Relaxed structures: Fm-3m SnTe(100) on F-43m SiC(100)

1 cell of SnTe(100) on 2 of SiC(100), with [01-1] along [001]; the film is strained by −2.9% and −2.9% in the plane and +0.2% along its normal. The learned potential PET-MAD placed the film on the substrate, for up to three pairs of terminations. DFT then relaxed up to 6 Å on each side of the interface, with the rest of the substrate held and the rest of the film rigid, and the same atoms of each slab alone.

The interface (18 C, 18 Si, 7 Sn and 7 Te atoms), relaxed in r2SCAN+rVV10:
50
Lattice="3.0762 3.0762 0 -3.0762 3.0762 0 0 0 56" pbc="T T F"
Si 1.528 1.548 7.494
C 1.538 2.413 9.136
C -1.538 3.746 9.133
Si 0 0.004 10.073
Si -0.002 3.078 10.074
C -0.082 1.541 11.179
C 0.082 4.617 11.178
Si 1.538 1.54 12.24
Si -1.538 1.54 12.31
C -1.538 3.093 13.36
C 1.538 3.063 13.36
Si 0 0 14.446
Si 0 3.076 14.446
C 0 1.538 15.533
C 0 4.614 15.533
Si -1.538 1.538 16.621
Si 1.538 1.538 16.621
C -1.538 3.076 17.708
C 1.538 3.076 17.708
Si 0 0 18.796
Si 0 3.076 18.796
C 0 1.538 19.884
C 0 4.614 19.884
Si -1.538 1.538 20.971
Si 1.538 1.538 20.971
C -1.535 3.076 22.059
C 1.537 3.076 22.059
Si 0.001 6.147 23.143
Si 0.001 3.081 23.151
C 0 1.53 24.224
C 0.001 4.622 24.246
Si -1.517 1.536 25.324
Si 1.518 1.536 25.324
C -1.49 3.076 26.394
C 1.49 3.076 26.394
Si 0 3.23 27.436
Sn 0 5.796 27.84
Te -0.001 1.825 29.562
Te 0.025 5.809 32.79
Sn 0.027 2.768 32.888
Te 0.023 2.73 35.885
Sn 0.023 5.806 35.885
Sn 0.023 2.73 39.061
Te 0.023 5.806 39.061
Te 0.023 2.73 42.238
Sn 0.023 5.806 42.238
Te 0.017 5.801 45.448
Sn 0.017 2.731 45.518
Sn 0.025 5.806 48.449
Te 0.026 2.72 48.591

The strained slab of Fm-3m SnTe(100) alone (7 Sn and 7 Te atoms), relaxed in r2SCAN+rVV10:
14
Lattice="3.0762 3.0762 0 -3.0762 3.0762 0 0 0 33.6" pbc="T T F"
Te 0.026 2.733 7.276
Sn 0.022 5.823 7.414
Sn 0.024 2.729 10.339
Te 0.027 5.798 10.408
Te 0.027 2.736 13.618
Sn 0.027 5.812 13.618
Sn 0.027 2.736 16.794
Te 0.027 5.812 16.794
Te 0.027 2.736 19.971
Sn 0.027 5.812 19.971
Te 0.021 5.807 23.181
Sn 0.02 2.737 23.251
Sn 0.029 5.812 26.182
Te 0.029 2.726 26.324

The interface (18 C, 18 Si, 7 Sn and 7 Te atoms), relaxed in r2SCAN+rVV10:
50
Lattice="3.0762 3.0762 0 -3.0762 3.0762 0 0 0 53.76" pbc="T T F"
C -1.54 3.111 6.721
Si -2.813 3.08 7.88
Si -0.267 3.081 7.878
C -0.004 1.541 8.928
C 0.003 4.617 8.929
Si 1.538 1.551 10.027
Si 1.539 4.606 10.029
C -1.54 3.078 11.102
C 1.538 3.078 11.107
Si 0 0 12.199
Si -0.002 3.076 12.198
C 0 1.538 13.277
C 0 4.614 13.277
Si -1.538 1.538 14.365
Si 1.538 1.538 14.365
C -1.538 3.076 15.452
C 1.538 3.076 15.452
Si 0 0 16.54
Si 0 3.076 16.54
C 0 1.538 17.627
C 0 4.614 17.627
Si -1.538 1.538 18.715
Si 1.538 1.538 18.715
C -1.538 3.076 19.802
C 1.538 3.076 19.802
Si 0 3.076 20.89
Si 0 6.151 20.89
C 0 1.538 21.978
C -0.002 4.614 21.98
Si -1.534 1.537 23.063
Si 1.533 1.537 23.069
C -1.538 3.067 24.154
C 1.538 3.083 24.156
Si 0.003 0.009 25.244
Si 0.002 3.062 25.243
C 0.145 1.538 26.314
Sn -0.917 4.606 27.463
Te -0.99 1.51 28.162
Sn 0.367 1.388 31.279
Te 0.384 4.446 31.265
Te 0.387 1.37 34.369
Sn 0.387 4.446 34.369
Sn 0.387 1.37 37.545
Te 0.387 4.446 37.545
Te 0.387 1.37 40.722
Sn 0.387 4.446 40.722
Te 0.381 4.441 43.932
Sn 0.38 1.371 44.002
Sn 0.389 4.447 46.933
Te 0.39 1.36 47.075
